Relaxed crystal structures

Rb3PdH5 (P4/mbm), relaxed in r2SCAN:
{"group": "P4/mbm", "cell": {"a": 7.724, "c": 6.029}, "sites": [["Rb", "2a", 0, 0, 0], ["Rb", "4h", 0.184, 0.684, 0.5], ["Pd", "2d", 0, 0.5, 0], ["H", "2b", 0, 0, 0.5], ["H", "8k", 0.3922, 0.8922, 0.1912]]}

Rb3PdH3 (P4/mbm), relaxed in r2SCAN:
{"group": "P4/mbm", "cell": {"a": 7.944, "c": 5.354}, "sites": [["Rb", "2a", 0, 0, 0], ["Rb", "4h", 0.3105, 0.8105, 0.5], ["Pd", "2d", 0, 0.5, 0], ["H", "2b", 0, 0, 0.5], ["H", "4g", 0.1493, 0.6493, 0]]}

RbNaPdH2 (P4/nmm), relaxed in r2SCAN:
{"group": "P4/nmm", "origin": 2, "cell": {"a": 3.974, "c": 12.076}, "sites": [["Rb", "2c", 0.25, 0.25, 0.6225], ["Na", "2c", 0.25, 0.25, 0.8995], ["Pd", "2c", 0.25, 0.25, 0.2219], ["H", "2c", 0.25, 0.25, 0.0855], ["H", "2c", 0.25, 0.25, 0.3644]]}

Rb3Pd2H3 (I4/mmm), relaxed in r2SCAN:
{"group": "I4/mmm", "cell": {"a": 4.328, "c": 19.586}, "sites": [["Rb", "2b", 0, 0, 0.5], ["Rb", "4e", 0, 0, 0.3247], ["Pd", "4e", 0, 0, 0.0886], ["H", "2a", 0, 0, 0], ["H", "4e", 0, 0, 0.1736]]}

Rb3RhH4 (I4/mmm), relaxed in r2SCAN:
{"group": "I4/mmm", "cell": {"a": 6.388, "c": 7.399}, "sites": [["Rb", "2b", 0, 0, 0.5], ["Rb", "4d", 0, 0.5, 0.25], ["Rh", "2a", 0, 0, 0], ["H", "8h", 0.1873, 0.1873, 0]]}

Rb2InGaH4 (Pmma), relaxed in r2SCAN:
{"group": "Pmma", "cell": {"a": 4.846, "b": 5.733, "c": 12.6}, "sites": [["Rb", "2e", 0.25, 0, 0.1599], ["Rb", "2f", 0.25, 0.5, 0.6371], ["Ga", "2e", 0.25, 0, 0.4565], ["In", "2f", 0.25, 0.5, 0.9445], ["H", "4k", 0.25, 0.2193, 0.3719], ["H", "4k", 0.25, 0.2639, 0.8479]]}

Rb2InGaH4 (Amm2), relaxed in r2SCAN:
{"group": "Amm2", "cell": {"a": 4.843, "b": 5.754, "c": 12.578}, "sites": [["Rb", "2a", 0, 0, 0.148], ["Rb", "2b", 0.5, 0, 0.8506], ["In", "2a", 0, 0, 0.4539], ["Ga", "2b", 0.5, 0, 0.5513], ["H", "4d", 0, 0.2368, 0.3563], ["H", "4e", 0.5, 0.2172, 0.6357]]}

Rb2InGaH4 (C2/m), relaxed in r2SCAN:
{"group": "C2/m", "cell": {"a": 12.6, "b": 5.75, "c": 9.684, "beta": 89.85}, "sites": [["Rb", "4i", 0.1507, 0, 0.1212], ["Rb", "4i", 0.8527, 0, 0.3728], ["Ga", "4i", 0.4524, 0, 0.1153], ["In", "4i", 0.5495, 0, 0.3655], ["H", "8j", 0.3679, 0.2167, 0.1195], ["H", "8j", 0.6465, 0.2376, 0.3695]]}
